Relaxed crystal structures

Bi2O3 (R3m), relaxed in r2SCAN:
{"group": "R3m", "cell": {"a": 19.209, "c": 3.839}, "sites": [["Bi", "18c", 0.4501, 0.0793, 0.5], ["O", "18c", 0.3786, 0.9544, 0.4462], ["O", "9b", 0.541, 0.082, 0.16]]}

Bi2O3 (P3121), relaxed in r2SCAN:
{"group": "P3_121", "cell": {"a": 5.063, "c": 13.103}, "sites": [["Bi", "6c", 0.3742, 0.6801, 0.4156], ["O", "6c", 0.9052, 0.5109, 0.4001], ["O", "3b", 0.7019, 0, "5/6"]]}

Bi2O3 (P64), relaxed in r2SCAN:
{"group": "P6_4", "cell": {"a": 7.832, "c": 7.962}, "sites": [["Bi", "6c", 0.7742, 0.2163, 0.5], ["O", "6c", 0.7614, 0.4576, 0.5896], ["O", "3b", 0.5, 0, 0.5765]]}

Bi2O3 (P31), relaxed in r2SCAN:
{"group": "P3_1", "cell": {"a": 6.16, "c": 7.932}, "sites": [["Bi", "3a", 0.967, 0.3463, 0.5], ["Bi", "3a", 0.3449, 0.9568, 0.6604], ["O", "3a", 0.7611, 0.5321, 0.5668], ["O", "3a", 0.227, 0.5746, 0.739], ["O", "3a", 0.7143, 1.038, 0.6679]]}

Bi2O3 (R3), relaxed in r2SCAN:
{"group": "R3", "cell": {"a": 10.891, "c": 6.095}, "sites": [["Bi", "9b", 0.4519, 0.9169, 0.5], ["Bi", "3a", 0, 0, 0.389], ["O", "9b", 0.488, 0.119, 0.4106], ["O", "9b", 0.298, 0.8019, 0.2659]]}

Bi2O3 (Fdd2), relaxed in r2SCAN:
{"group": "Fdd2", "cell": {"a": 17.491, "b": 6.169, "c": 6.982}, "sites": [["Bi", "16b", 0.0486, 0.2382, 0.8866], ["O", "16b", 0.0811, 0.4753, 0.1956], ["O", "8a", 0, 0, 0.0724]]}

Bi2O3 (R3m), relaxed in r2SCAN:
{"group": "R3m", "cell": {"a": 15.485, "c": 5.415}, "sites": [["Bi", "9b", 0.0818, 0.1636, 0.263], ["Bi", "9b", 0.8841, 0.7682, 0.7893], ["O", "18c", 0.2017, 0.0017, 0.0359], ["O", "9b", 0.1415, 0.283, 0.4984]]}

Bi2O3 (R3), relaxed in r2SCAN:
{"group": "R3", "cell": {"a": 14.85, "c": 4.701}, "sites": [["Bi", "9b", 0.193, 0.0339, 0.264], ["Bi", "9b", 0.7997, 0.9582, 0.7926], ["O", "9b", 0.1235, 0.127, 0.1965], ["O", "9b", 0.8582, 0.8555, 0.7106], ["O", "9b", 0.3369, 0.1744, 0.34]]}

Bi2O3 (Fdd2), relaxed in r2SCAN:
{"group": "Fdd2", "cell": {"a": 17.61, "b": 10.671, "c": 3.758}, "sites": [["Bi", "16b", 0.0525, 0.8614, 0.345], ["O", "16b", 0.0592, 0.2233, 0.4325], ["O", "8a", 0, 0, 0.008]]}
